Relaxed structures from a DFT study of these cases:
- H2 adsorbed on methylated amorphous SiO2 (a model of SiOCH), with 2.8 Si-CH3 and 1.4 OH per nm², carrying the product of O-H* + Ru(dmbd)(CO)3 → O-Ru(CO)3(dmbd·H)*
- the reaction Ru(CO)3(dmbd·H)* + H2 → RuH(CO)3* + dmbd·H2 on methylated amorphous SiO2 (a model of SiOCH), with 2.8 Si-CH3 and 1.4 OH per nm², carrying the product of O-H* + Ru(dmbd)(CO)3 → O-Ru(CO)3(dmbd·H)*
- the reaction Ru(CO)3(dmbd·H)* + H2 → RuH(CO)3(dmbd·H)* + H* (with that H on an atom that held the fragment) on methylated amorphous SiO2 (a model of SiOCH), with 2.8 Si-CH3 and 1.4 OH per nm², carrying the product of O-H* + Ru(dmbd)(CO)3 → O-Ru(CO)3(dmbd·H)*
- the reaction Ru(CO)3(dmbd·H)* + H2 → Ru(CO)2(dmbd·H)(H2)* + CO on methylated amorphous SiO2 (a model of SiOCH), with 2.8 Si-CH3 and 1.4 OH per nm², carrying the product of O-H* + Ru(dmbd)(CO)3 → O-Ru(CO)3(dmbd·H)*

They can include metastable forms and reference structures, such as a clean host or a free molecule. Learned potentials proposed many of the starting structures, and made any amorphous part.

A slab (C13H30O59RuSi29), relaxed in r2SCAN+rVV10 with the first 34 atoms held:
132
Lattice="12.0481 0 0 -0.1842 12.0409 0 0 0 30" pbc="T T F"
H 6.495 8.504 6
H 1.397 2.37 6.221
H 5.891 4.253 6.189
H 11.44 11.547 6.235
O 0.269 11.591 6.618
O 0.771 2.226 6.933
O 8.161 3.645 7.092
H 10.633 4.226 7.212
Si 6.606 3.958 7.436
Si 6.571 8.685 7.449
Si 0.771 0.764 7.654
O 7.192 10.182 7.744
H 2.94 4.14 7.884
Si 9.444 3.98 8.027
O 5.941 2.668 8.148
O 7.549 7.546 8.092
O 5.076 8.57 8.086
O 2.237 0.405 8.21
O 6.488 5.182 8.481
O 9.145 0.083 8.704
O 11.695 0.874 8.784
O 9.067 5.368 8.81
O 3.884 10.753 8.875
O 9.703 2.679 8.951
Si 7.654 6.183 8.968
Si 7.948 10.878 9.001
Si 3.326 0.06 9.346
Si 10.2 1.178 9.301
Si 4.285 9.267 9.312
O 8.806 9.659 9.647
O 2.968 8.441 9.835
O 6.863 11.426 10.101
O 5.329 9.28 10.562
O 2.308 11.819 10.685
Si 3.015 4.297 9.329
O 3.021 5.893 9.458
O 4.473 1.163 9.662
Si 5.366 2.514 9.669
O 4.382 3.744 9.99
O 1.801 3.604 10.153
O 7.311 6.46 10.518
Si 2.852 7.02 10.571
O 6.532 2.631 10.81
O 10.319 1.084 10.903
Si 9.194 9.491 11.219
O 1.404 6.783 11.268
O 11.724 3.247 11.534
O 10.661 10.053 11.509
O 4.134 7.029 11.579
Si 1.293 3.31 11.665
O 9.023 7.973 11.719
Si 7.084 11.476 11.716
Si 10.457 2.328 11.931
O 9.035 3.162 11.86
Si 4.977 8.392 11.913
Si 7.577 2.418 12.035
Si 7.686 7.087 11.951
Si 2.001 0.294 12.129
O 7.93 0.853 12.057
O 8.151 10.345 12.101
O 1.977 1.93 12.215
O 0.307 11.851 12.339
O 6.413 7.951 12.515
O 1.669 4.572 12.646
Si 1.144 6.121 12.731
O 5.849 11.295 12.745
Si 11.413 10.64 12.814
O 4 9.241 12.875
O 8.021 5.961 13.035
O 2.73 11.596 13.247
O 11.68 6.146 13.327
O 0.268 9.387 13.308
O 10.734 1.835 13.422
O 7.064 2.766 13.536
O 1.918 7.171 13.717
H 9.238 3.867 13.772
Si 3.36 10.271 13.95
O 10.412 11.274 13.929
Si 1.132 8.479 14.332
Si 5.949 11.272 14.411
Si 10.331 0.75 14.569
O 9.17 4.272 14.646
Si 8.507 5.765 14.578
H 7.055 9.142 14.641
O 8.741 0.999 14.822
H 8.26 10.419 14.755
O 6.19 0.752 14.943
Si 7.368 1.87 14.906
Si 11.307 6.477 14.916
O 2.286 9.469 14.874
O 9.718 6.796 14.973
C 7.249 10.139 15.039
O 4.514 10.735 14.956
H 1.386 0.813 15.054
H 2.895 1.641 15.449
H 6.23 5.468 15.423
O 0.066 7.848 15.378
H 1.344 2.481 15.603
C 1.842 1.521 15.734
H 11.473 4.151 15.708
C 7.099 6.056 15.72
H 6.82 7.111 15.68
O 11.198 1.006 15.848
H 0.243 11.118 15.849
H 0.934 5.06 15.952
C 11.891 5.113 16.004
H 7.184 10.094 16.128
C 7.234 2.775 16.5
H 6.32 3.368 16.555
H 8.087 3.416 16.7
H 7.349 5.817 16.755
C 0.559 10.912 16.862
H 11.619 5.307 17.043
C 1.823 1.062 17.169
H 0.453 9.886 17.188
H 7.177 2.012 17.281
C 1.532 11.718 17.497
Ru 11.673 0.538 17.805
H 2.402 3.013 17.829
H 3.706 1.832 17.869
C 9.791 11.687 17.927
O 8.785 11.157 18.007
C 2.635 1.972 18.06
H 3.28 10.783 18.169
C 11.065 2.313 18.267
O 10.669 3.342 18.557
C 2.334 11.11 18.613
H 1.843 10.233 19.032
H 2.458 1.817 19.123
H 2.574 11.802 19.416
C 12.043 0.178 19.593
O -0.004 12.008 20.705

A slab (C13H32O59RuSi29), relaxed in r2SCAN+rVV10 with the first 34 atoms held:
134
Lattice="12.0481 0 0 -0.1842 12.0409 0 0 0 30" pbc="T T F"
H 6.495 8.504 6
H 1.397 2.37 6.221
H 5.891 4.253 6.189
H 11.44 11.547 6.235
O 0.269 11.591 6.618
O 0.771 2.226 6.933
O 8.161 3.645 7.092
H 10.633 4.226 7.212
Si 6.606 3.958 7.436
Si 6.571 8.685 7.449
Si 0.771 0.764 7.654
O 7.192 10.182 7.744
H 2.94 4.14 7.884
Si 9.444 3.98 8.027
O 5.941 2.668 8.148
O 7.549 7.546 8.092
O 5.076 8.57 8.086
O 2.237 0.405 8.21
O 6.488 5.182 8.481
O 9.145 0.083 8.704
O 11.695 0.874 8.784
O 9.067 5.368 8.81
O 3.884 10.753 8.875
O 9.703 2.679 8.951
Si 7.654 6.183 8.968
Si 7.948 10.878 9.001
Si 3.326 0.06 9.346
Si 10.2 1.178 9.301
Si 4.285 9.267 9.312
O 8.806 9.659 9.647
O 2.968 8.441 9.835
O 6.863 11.426 10.101
O 5.329 9.28 10.562
O 2.308 11.819 10.685
Si 3.016 4.296 9.329
O 3.021 5.892 9.457
O 4.473 1.163 9.662
Si 5.367 2.514 9.669
O 4.383 3.744 9.99
O 1.803 3.6 10.151
O 7.311 6.459 10.518
Si 2.852 7.019 10.569
O 6.533 2.629 10.809
O 10.32 1.086 10.903
Si 9.193 9.49 11.219
O 1.404 6.784 11.265
O 11.726 3.251 11.534
O 10.66 10.054 11.511
O 4.134 7.027 11.577
Si 1.294 3.31 11.664
O 9.022 7.971 11.72
Si 7.083 11.474 11.716
Si 10.459 2.331 11.931
O 9.034 3.161 11.863
Si 4.975 8.392 11.913
Si 7.577 2.415 12.036
Si 7.684 7.087 11.951
Si 2.001 0.293 12.13
O 7.931 0.85 12.058
O 8.15 10.343 12.101
O 1.974 1.928 12.216
O 0.31 11.845 12.342
O 6.411 7.951 12.515
O 1.678 4.573 12.641
Si 1.149 6.12 12.728
O 5.848 11.292 12.745
Si 11.41 10.639 12.817
O 3.995 9.238 12.875
O 8.017 5.961 13.036
O 2.734 11.596 13.246
O 11.685 6.137 13.322
O 0.254 9.382 13.319
O 10.738 1.839 13.423
O 7.061 2.761 13.536
O 1.919 7.174 13.714
H 9.229 3.864 13.774
O 10.409 11.279 13.93
Si 3.358 10.27 13.951
Si 1.129 8.476 14.336
Si 5.95 11.265 14.41
Si 10.334 0.756 14.569
O 9.159 4.269 14.649
Si 8.505 5.765 14.578
H 7.072 9.139 14.601
O 8.746 1.006 14.827
H 8.263 10.423 14.771
O 6.196 0.742 14.946
Si 7.366 1.868 14.908
Si 11.313 6.459 14.911
O 2.277 9.476 14.876
O 9.724 6.79 14.965
C 7.25 10.126 15.03
O 4.516 10.727 14.955
H 1.424 0.61 15.19
H 6.226 5.503 15.433
O 0.07 7.828 15.38
H 2.96 1.311 15.71
H 11.475 4.127 15.696
C 7.107 6.073 15.729
H 6.847 7.133 15.699
O 11.206 1.011 15.849
H 1.468 2.263 15.783
C 1.884 1.264 15.92
H 0.06 11.002 15.878
H 0.931 5.038 15.958
C 11.887 5.091 15.997
H 7.166 10.051 16.116
C 7.222 2.78 16.497
H 6.322 3.393 16.532
H 8.087 3.403 16.708
H 7.359 5.822 16.76
C 0.29 10.744 16.902
H 11.604 5.283 17.034
H 9.557 8.386 17.107
H 0.066 9.726 17.192
C 1.732 0.775 17.338
H 7.133 2.022 17.281
C 1.291 11.44 17.618
Ru 11.511 0.457 17.822
H 9.47 8.531 17.832
O 8.442 11.474 17.93
C 9.52 11.838 17.859
H 2.435 2.648 18.094
H 3.628 1.358 18.171
C 2.564 1.585 18.303
C 11.109 2.279 18.314
H 2.9 10.333 18.372
O 10.856 3.342 18.639
C 1.96 10.734 18.764
H 1.365 9.894 19.122
H 2.308 1.416 19.349
C 11.731 0.008 19.615
H 2.207 11.38 19.602
O 11.635 11.781 20.727

A slab (C13H32O59RuSi29), relaxed in r2SCAN+rVV10 with the first 34 atoms held:
134
Lattice="12.0481 0 0 -0.1842 12.0409 0 0 0 30" pbc="T T F"
H 6.495 8.504 6
H 1.397 2.37 6.221
H 5.891 4.253 6.189
H 11.44 11.547 6.235
O 0.269 11.591 6.618
O 0.771 2.226 6.933
O 8.161 3.645 7.092
H 10.633 4.226 7.212
Si 6.606 3.958 7.436
Si 6.571 8.685 7.449
Si 0.771 0.764 7.654
O 7.192 10.182 7.744
H 2.94 4.14 7.884
Si 9.444 3.98 8.027
O 5.941 2.668 8.148
O 7.549 7.546 8.092
O 5.076 8.57 8.086
O 2.237 0.405 8.21
O 6.488 5.182 8.481
O 9.145 0.083 8.704
O 11.695 0.874 8.784
O 9.067 5.368 8.81
O 3.884 10.753 8.875
O 9.703 2.679 8.951
Si 7.654 6.183 8.968
Si 7.948 10.878 9.001
Si 3.326 0.06 9.346
Si 10.2 1.178 9.301
Si 4.285 9.267 9.312
O 8.806 9.659 9.647
O 2.968 8.441 9.835
O 6.863 11.426 10.101
O 5.329 9.28 10.562
O 2.308 11.819 10.685
Si 3.011 4.296 9.33
O 3.021 5.892 9.459
O 4.474 1.162 9.663
Si 5.365 2.516 9.668
O 4.377 3.742 9.99
O 1.797 3.603 10.153
O 7.31 6.469 10.516
Si 2.857 7.02 10.572
O 6.532 2.641 10.806
O 10.316 1.082 10.903
Si 9.207 9.491 11.214
O 1.411 6.785 11.271
O 11.725 3.24 11.547
O 10.677 10.048 11.5
O 4.142 7.029 11.577
Si 1.294 3.308 11.668
O 9.026 7.977 11.723
Si 7.088 11.472 11.717
Si 10.456 2.321 11.939
O 9.036 3.158 11.864
Si 4.979 8.395 11.916
Si 7.572 2.423 12.033
Si 7.685 7.094 11.95
Si 2.003 0.293 12.13
O 7.915 0.856 12.055
O 8.177 10.36 12.093
O 1.98 1.928 12.216
O 0.311 11.849 12.347
O 6.419 7.964 12.52
O 1.676 4.571 12.645
Si 1.151 6.119 12.732
Si 11.416 10.635 12.813
O 5.87 11.26 12.76
O 3.992 9.236 12.875
O 8.019 5.958 13.024
O 2.738 11.595 13.243
O 11.684 6.139 13.321
O 0.265 9.38 13.31
O 10.726 1.822 13.43
O 7.057 2.771 13.533
O 1.92 7.169 13.723
H 9.233 3.859 13.767
O 10.408 11.263 13.927
Si 3.356 10.268 13.95
Si 1.13 8.475 14.336
H 7.908 9.736 14.358
Si 5.952 11.261 14.427
Si 10.314 0.733 14.571
O 9.167 4.269 14.64
Si 8.504 5.76 14.566
O 8.72 0.981 14.807
O 6.171 0.753 14.929
Si 7.354 1.865 14.898
Si 11.306 6.464 14.908
O 2.277 9.474 14.878
O 9.717 6.792 14.958
O 4.512 10.724 14.958
H 1.356 0.629 15.128
C 7.262 10.163 15.122
H 6.229 5.462 15.412
O 0.063 7.835 15.376
H 2.916 1.327 15.579
H 6.809 7.113 15.626
H 1.431 2.283 15.715
H 11.47 4.136 15.699
C 7.093 6.061 15.701
H 6.774 9.351 15.664
C 1.85 1.283 15.836
H 7.891 10.704 15.825
O 11.162 0.991 15.865
H 0.035 11.002 15.877
H 0.923 5.05 15.966
C 11.88 5.101 15.999
C 7.231 2.77 16.492
H 6.329 3.382 16.542
H 8.097 3.395 16.694
H 7.338 5.852 16.743
C 0.311 10.756 16.893
H 11.591 5.296 17.034
H 9.552 8.402 17.071
H 0.105 9.74 17.203
C 1.757 0.799 17.26
H 7.154 2.01 17.274
C 1.336 11.464 17.559
Ru 11.56 0.475 17.832
H 9.441 8.523 17.796
H 3.681 1.396 18.015
H 2.48 2.68 17.978
C 9.579 11.85 17.981
O 8.509 11.487 18.134
C 2.622 1.618 18.188
C 11.163 2.3 18.316
H 2.984 10.379 18.257
O 10.915 3.363 18.644
C 2.055 10.771 18.683
H 1.483 9.928 19.068
H 2.409 1.454 19.243
H 2.328 11.424 19.509
C 11.862 0.056 19.62
O 11.817 11.845 20.731

A slab (C13H30O59RuSi29), relaxed in r2SCAN+rVV10 with the first 34 atoms held:
132
Lattice="12.0481 0 0 -0.1842 12.0409 0 0 0 30" pbc="T T F"
H 6.495 8.504 6
H 1.397 2.37 6.221
H 5.891 4.253 6.189
H 11.44 11.547 6.235
O 0.269 11.591 6.618
O 0.771 2.226 6.933
O 8.161 3.645 7.092
H 10.633 4.226 7.212
Si 6.606 3.958 7.436
Si 6.571 8.685 7.449
Si 0.771 0.764 7.654
O 7.192 10.182 7.744
H 2.94 4.14 7.884
Si 9.444 3.98 8.027
O 5.941 2.668 8.148
O 7.549 7.546 8.092
O 5.076 8.57 8.086
O 2.237 0.405 8.21
O 6.488 5.182 8.481
O 9.145 0.083 8.704
O 11.695 0.874 8.784
O 9.067 5.368 8.81
O 3.884 10.753 8.875
O 9.703 2.679 8.951
Si 7.654 6.183 8.968
Si 7.948 10.878 9.001
Si 3.326 0.06 9.346
Si 10.2 1.178 9.301
Si 4.285 9.267 9.312
O 8.806 9.659 9.647
O 2.968 8.441 9.835
O 6.863 11.426 10.101
O 5.329 9.28 10.562
O 2.308 11.819 10.685
Si 3.016 4.297 9.329
O 3.02 5.893 9.458
O 4.473 1.163 9.662
Si 5.366 2.514 9.669
O 4.382 3.744 9.99
O 1.802 3.601 10.152
O 7.311 6.459 10.518
Si 2.851 7.02 10.571
O 6.532 2.63 10.81
O 10.319 1.085 10.903
Si 9.193 9.491 11.219
O 1.403 6.784 11.267
O 11.724 3.249 11.533
O 10.66 10.054 11.511
O 4.133 7.028 11.578
Si 1.293 3.31 11.664
O 9.023 7.972 11.719
Si 7.083 11.475 11.716
Si 10.457 2.33 11.93
O 9.034 3.162 11.86
Si 4.976 8.391 11.913
Si 7.576 2.417 12.036
Si 7.685 7.087 11.951
Si 2.001 0.293 12.129
O 7.93 0.852 12.058
O 8.15 10.344 12.101
O 1.975 1.929 12.216
O 0.308 11.849 12.341
O 6.412 7.95 12.515
O 1.672 4.572 12.643
Si 1.145 6.12 12.73
O 5.848 11.295 12.745
Si 11.412 10.639 12.816
O 3.999 9.24 12.875
O 8.022 5.961 13.035
O 2.731 11.596 13.247
O 11.681 6.142 13.327
O 0.261 9.385 13.314
O 10.735 1.838 13.422
O 7.063 2.764 13.537
O 1.918 7.172 13.715
H 9.235 3.865 13.774
Si 3.359 10.27 13.95
O 10.412 11.278 13.931
Si 1.131 8.477 14.334
Si 5.949 11.269 14.41
Si 10.333 0.755 14.569
O 9.165 4.27 14.649
Si 8.506 5.764 14.578
H 7.062 9.14 14.618
O 8.744 1.002 14.825
H 8.26 10.421 14.761
O 6.193 0.748 14.944
Si 7.368 1.869 14.907
Si 11.309 6.469 14.916
O 2.283 9.471 14.875
O 9.72 6.792 14.973
C 7.248 10.132 15.033
O 4.514 10.732 14.956
H 1.405 0.752 15.112
H 6.227 5.476 15.422
O 0.069 7.839 15.38
H 2.935 1.509 15.57
H 1.413 2.406 15.702
H 11.476 4.14 15.703
C 7.098 6.06 15.72
H 6.823 7.117 15.68
O 11.204 1.014 15.847
C 1.87 1.424 15.823
H 0.169 11.079 15.844
H 0.933 5.052 15.957
C 11.889 5.103 16.002
H 7.174 10.072 16.12
C 7.229 2.776 16.5
H 6.319 3.375 16.548
H 8.086 3.411 16.704
H 7.346 5.82 16.754
C 0.449 10.837 16.86
H 11.612 5.295 17.04
C 1.792 0.934 17.246
H 0.291 9.809 17.16
H 7.161 2.014 17.282
C 1.436 11.588 17.538
Ru 11.609 0.493 17.808
C 9.677 11.739 17.89
H 3.683 1.619 18.009
H 2.421 2.844 17.973
O 8.637 11.278 17.967
C 2.613 1.79 18.18
H 3.121 10.559 18.23
C 11.089 2.289 18.292
O 10.756 3.335 18.598
C 2.182 10.922 18.66
H 1.641 10.06 19.049
H 2.405 1.611 19.234
H 2.436 11.585 19.483
C 11.921 0.088 19.598
O -0.16 11.892 20.711

A slab (C13H30O59RuSi29), relaxed in r2SCAN+rVV10 with the first 34 atoms held:
132
Lattice="12.0481 0 0 -0.1842 12.0409 0 0 0 30" pbc="T T F"
H 6.495 8.504 6
H 1.397 2.37 6.221
H 5.891 4.253 6.189
H 11.44 11.547 6.235
O 0.269 11.591 6.618
O 0.771 2.226 6.933
O 8.161 3.645 7.092
H 10.633 4.226 7.212
Si 6.606 3.958 7.436
Si 6.571 8.685 7.449
Si 0.771 0.764 7.654
O 7.192 10.182 7.744
H 2.94 4.14 7.884
Si 9.444 3.98 8.027
O 5.941 2.668 8.148
O 7.549 7.546 8.092
O 5.076 8.57 8.086
O 2.237 0.405 8.21
O 6.488 5.182 8.481
O 9.145 0.083 8.704
O 11.695 0.874 8.784
O 9.067 5.368 8.81
O 3.884 10.753 8.875
O 9.703 2.679 8.951
Si 7.654 6.183 8.968
Si 7.948 10.878 9.001
Si 3.326 0.06 9.346
Si 10.2 1.178 9.301
Si 4.285 9.267 9.312
O 8.806 9.659 9.647
O 2.968 8.441 9.835
O 6.863 11.426 10.101
O 5.329 9.28 10.562
O 2.308 11.819 10.685
Si 3.016 4.296 9.329
O 3.014 5.892 9.455
O 4.472 1.164 9.661
Si 5.366 2.514 9.669
O 4.384 3.746 9.99
O 1.804 3.6 10.152
O 7.311 6.456 10.517
Si 2.847 7.019 10.568
O 6.533 2.622 10.809
O 10.316 1.086 10.904
Si 9.188 9.492 11.223
O 1.398 6.787 11.263
O 11.722 3.249 11.525
O 10.646 10.068 11.53
O 4.131 7.021 11.573
Si 1.29 3.311 11.663
O 9.02 7.971 11.719
Si 7.078 11.473 11.714
Si 10.456 2.332 11.931
O 9.03 3.159 11.864
Si 4.972 8.386 11.909
Si 7.574 2.411 12.037
Si 7.684 7.083 11.951
Si 2 0.295 12.13
O 7.93 0.845 12.067
O 8.138 10.337 12.102
O 1.974 1.932 12.217
O 0.304 11.858 12.338
O 6.407 7.942 12.512
O 1.659 4.578 12.641
Si 1.132 6.126 12.725
O 5.835 11.29 12.732
Si 11.406 10.657 12.831
O 3.986 9.231 12.865
O 8.02 5.956 13.035
O 2.73 11.594 13.246
O 11.667 6.155 13.319
O 0.256 9.4 13.318
O 10.741 1.854 13.427
O 7.053 2.756 13.535
O 1.904 7.175 13.714
H 9.235 3.86 13.805
Si 3.354 10.262 13.943
O 10.421 11.306 13.954
Si 1.12 8.482 14.333
Si 5.953 11.243 14.396
H 7.116 9.135 14.473
Si 10.345 0.784 14.588
Si 8.492 5.769 14.583
O 9.144 4.271 14.674
H 8.266 10.424 14.805
O 6.212 0.716 14.94
O 8.757 1.038 14.859
Si 7.354 1.867 14.909
Si 11.296 6.483 14.909
O 2.277 9.469 14.875
O 4.519 10.711 14.944
O 9.706 6.798 14.971
C 7.249 10.087 14.988
H 6.212 5.488 15.426
O 0.052 7.853 15.377
H 1.113 11.639 15.433
H 1.618 1.317 15.651
H 11.496 4.149 15.677
C 7.081 6.08 15.716
H 6.804 7.135 15.656
O 11.215 1.055 15.873
H 0.939 5.085 15.924
C 11.895 5.116 15.983
H 2.825 0.127 16.15
C 1.749 0.333 16.089
H 7.111 9.924 16.057
C 7.131 2.793 16.48
H 6.177 3.323 16.482
H 7.928 3.499 16.688
H 7.327 5.858 16.754
H 1.371 2.912 16.889
H 11.628 5.293 17.026
H 0.186 10.325 17.071
H 7.093 2.052 17.283
C 1.217 0.212 17.478
H 2.891 2.612 17.74
C 9.21 11.893 17.724
C 0.313 11.083 17.836
O 8.187 11.388 17.764
Ru 11.074 0.751 17.916
C 1.8 2.641 17.85
C 10.39 2.536 18.14
C 1.29 1.32 18.363
O 10.015 3.59 18.367
H 1.567 3.435 18.562
H 0.331 10.701 18.849
C 10.898 0.442 19.745
C 1.591 1.124 19.832
H 2.668 1.273 19.966
H 1.352 0.128 20.198
H 1.09 1.86 20.462
O 10.702 0.23 20.855

A slab (C13H32O59RuSi29), relaxed in r2SCAN+rVV10 with the first 34 atoms held:
134
Lattice="12.0481 0 0 -0.1842 12.0409 0 0 0 30" pbc="T T F"
H 6.495 8.504 6
H 1.397 2.37 6.221
H 5.891 4.253 6.189
H 11.44 11.547 6.235
O 0.269 11.591 6.618
O 0.771 2.226 6.933
O 8.161 3.645 7.092
H 10.633 4.226 7.212
Si 6.606 3.958 7.436
Si 6.571 8.685 7.449
Si 0.771 0.764 7.654
O 7.192 10.182 7.744
H 2.94 4.14 7.884
Si 9.444 3.98 8.027
O 5.941 2.668 8.148
O 7.549 7.546 8.092
O 5.076 8.57 8.086
O 2.237 0.405 8.21
O 6.488 5.182 8.481
O 9.145 0.083 8.704
O 11.695 0.874 8.784
O 9.067 5.368 8.81
O 3.884 10.753 8.875
O 9.703 2.679 8.951
Si 7.654 6.183 8.968
Si 7.948 10.878 9.001
Si 3.326 0.06 9.346
Si 10.2 1.178 9.301
Si 4.285 9.267 9.312
O 8.806 9.659 9.647
O 2.968 8.441 9.835
O 6.863 11.426 10.101
O 5.329 9.28 10.562
O 2.308 11.819 10.685
Si 3.016 4.296 9.329
O 3.021 5.892 9.457
O 4.473 1.163 9.662
Si 5.367 2.514 9.669
O 4.383 3.744 9.99
O 1.803 3.6 10.151
O 7.311 6.459 10.518
Si 2.852 7.019 10.569
O 6.533 2.629 10.809
O 10.32 1.086 10.903
Si 9.193 9.49 11.219
O 1.404 6.784 11.265
O 11.726 3.251 11.534
O 10.66 10.054 11.511
O 4.134 7.027 11.577
Si 1.294 3.309 11.664
O 9.022 7.971 11.72
Si 7.083 11.474 11.716
Si 10.459 2.331 11.931
O 9.034 3.161 11.863
Si 4.975 8.392 11.913
Si 7.576 2.415 12.036
Si 7.684 7.087 11.951
Si 2.001 0.293 12.13
O 7.931 0.85 12.058
O 8.15 10.343 12.101
O 1.974 1.928 12.216
O 0.31 11.845 12.343
O 6.412 7.951 12.515
O 1.678 4.573 12.641
Si 1.149 6.12 12.727
O 5.848 11.292 12.745
Si 11.41 10.639 12.818
O 3.995 9.238 12.875
O 8.018 5.962 13.037
O 2.734 11.596 13.246
O 11.685 6.137 13.322
O 0.253 9.381 13.32
O 10.739 1.839 13.423
O 7.06 2.761 13.536
O 1.919 7.174 13.713
H 9.228 3.864 13.774
O 10.409 11.28 13.93
Si 3.358 10.269 13.951
Si 1.129 8.476 14.337
Si 5.95 11.265 14.41
Si 10.334 0.757 14.57
O 9.159 4.269 14.649
Si 8.505 5.765 14.578
H 7.073 9.139 14.602
O 8.745 1.006 14.827
H 8.263 10.424 14.771
O 6.196 0.743 14.945
Si 7.366 1.868 14.908
Si 11.313 6.458 14.911
O 2.277 9.476 14.876
O 9.725 6.789 14.966
C 7.25 10.127 15.031
O 4.516 10.727 14.955
H 1.422 0.61 15.187
H 6.226 5.503 15.434
O 0.071 7.827 15.381
H 2.96 1.309 15.705
H 11.475 4.126 15.693
C 7.107 6.073 15.729
H 6.847 7.134 15.699
O 11.206 1.012 15.85
H 1.469 2.263 15.782
C 1.884 1.263 15.917
H 0.057 11.003 15.876
H 0.932 5.036 15.956
C 11.888 5.089 15.996
H 7.167 10.053 16.117
C 7.221 2.78 16.497
H 6.32 3.393 16.532
H 8.084 3.404 16.708
H 7.359 5.822 16.76
C 0.289 10.743 16.899
H 11.605 5.279 17.033
H 9.568 8.422 17.085
H 0.065 9.725 17.188
C 1.734 0.773 17.334
H 7.131 2.022 17.28
C 1.292 11.438 17.613
Ru 11.514 0.457 17.821
H 9.479 8.584 17.806
O 8.439 11.487 17.93
C 9.52 11.845 17.86
H 2.441 2.644 18.09
H 3.631 1.352 18.167
C 2.567 1.581 18.3
C 11.118 2.279 18.318
H 2.901 10.327 18.362
O 10.869 3.342 18.647
C 1.962 10.73 18.757
H 1.368 9.891 19.118
H 2.312 1.413 19.345
C 11.735 0.005 19.613
H 2.214 11.375 19.595
O 11.64 11.775 20.725

A slab (C13H32O59RuSi29), relaxed in r2SCAN+rVV10 with the first 34 atoms held:
134
Lattice="12.0481 0 0 -0.1842 12.0409 0 0 0 30" pbc="T T F"
H 6.495 8.504 6
H 1.397 2.37 6.221
H 5.891 4.253 6.189
H 11.44 11.547 6.235
O 0.269 11.591 6.618
O 0.771 2.226 6.933
O 8.161 3.645 7.092
H 10.633 4.226 7.212
Si 6.606 3.958 7.436
Si 6.571 8.685 7.449
Si 0.771 0.764 7.654
O 7.192 10.182 7.744
H 2.94 4.14 7.884
Si 9.444 3.98 8.027
O 5.941 2.668 8.148
O 7.549 7.546 8.092
O 5.076 8.57 8.086
O 2.237 0.405 8.21
O 6.488 5.182 8.481
O 9.145 0.083 8.704
O 11.695 0.874 8.784
O 9.067 5.368 8.81
O 3.884 10.753 8.875
O 9.703 2.679 8.951
Si 7.654 6.183 8.968
Si 7.948 10.878 9.001
Si 3.326 0.06 9.346
Si 10.2 1.178 9.301
Si 4.285 9.267 9.312
O 8.806 9.659 9.647
O 2.968 8.441 9.835
O 6.863 11.426 10.101
O 5.329 9.28 10.562
O 2.308 11.819 10.685
Si 3.016 4.296 9.329
O 3.02 5.893 9.457
O 4.473 1.163 9.662
Si 5.366 2.514 9.669
O 4.383 3.744 9.99
O 1.802 3.601 10.152
O 7.312 6.459 10.518
Si 2.852 7.02 10.57
O 6.533 2.631 10.809
O 10.32 1.085 10.903
Si 9.193 9.491 11.219
O 1.404 6.783 11.267
O 11.726 3.249 11.535
O 10.66 10.054 11.511
O 4.134 7.028 11.578
Si 1.294 3.309 11.664
O 9.023 7.972 11.72
Si 7.083 11.475 11.716
Si 10.458 2.33 11.931
O 9.035 3.162 11.861
Si 4.976 8.392 11.913
Si 7.577 2.417 12.035
Si 7.685 7.087 11.951
Si 2.002 0.293 12.13
O 7.931 0.852 12.056
O 8.15 10.344 12.101
O 1.976 1.929 12.216
O 0.309 11.848 12.341
O 6.412 7.951 12.515
O 1.675 4.572 12.643
Si 1.148 6.119 12.73
O 5.849 11.294 12.746
Si 11.412 10.639 12.816
O 3.998 9.24 12.875
O 8.019 5.963 13.037
O 2.733 11.596 13.246
O 11.684 6.138 13.327
O 0.261 9.384 13.314
O 10.736 1.837 13.422
O 7.062 2.764 13.536
O 1.919 7.172 13.716
H 9.233 3.867 13.773
O 10.412 11.277 13.931
Si 3.359 10.27 13.951
Si 1.131 8.477 14.334
Si 5.95 11.268 14.411
Si 10.332 0.754 14.569
O 9.166 4.272 14.648
Si 8.507 5.766 14.579
H 7.062 9.14 14.617
O 8.742 1.002 14.822
H 8.261 10.42 14.76
O 6.193 0.747 14.945
Si 7.367 1.869 14.906
Si 11.311 6.466 14.915
O 2.282 9.472 14.875
O 9.723 6.794 14.97
C 7.25 10.131 15.033
O 4.515 10.73 14.956
H 1.405 0.725 15.116
H 6.226 5.497 15.43
O 0.069 7.837 15.379
H 2.927 1.496 15.576
H 1.398 2.382 15.7
H 11.472 4.139 15.71
C 7.106 6.066 15.729
H 6.848 7.127 15.704
C 1.862 1.403 15.826
H 0.152 11.064 15.848
O 11.199 1.013 15.85
H 0.93 5.049 15.966
C 11.886 5.102 16.007
H 7.178 10.069 16.121
C 7.229 2.778 16.498
H 6.322 3.382 16.543
H 8.089 3.41 16.702
H 7.358 5.811 16.759
C 0.428 10.824 16.866
H 11.604 5.3 17.043
C 1.784 0.914 17.249
H 0.265 9.797 17.166
H 7.156 2.019 17.281
H 9.877 8.272 17.334
C 1.418 11.572 17.543
Ru 11.594 0.484 17.812
C 9.648 11.76 17.885
H 3.677 1.593 18.015
H 2.421 2.823 17.971
O 8.597 11.324 17.956
H 9.816 8.341 18.072
C 2.608 1.769 18.182
H 3.105 10.55 18.245
C 11.099 2.285 18.3
O 10.782 3.336 18.61
C 2.16 10.904 18.668
H 1.621 10.037 19.049
H 2.396 1.595 19.236
H 2.402 11.566 19.496
C 11.887 0.048 19.596
O 11.836 11.823 20.705
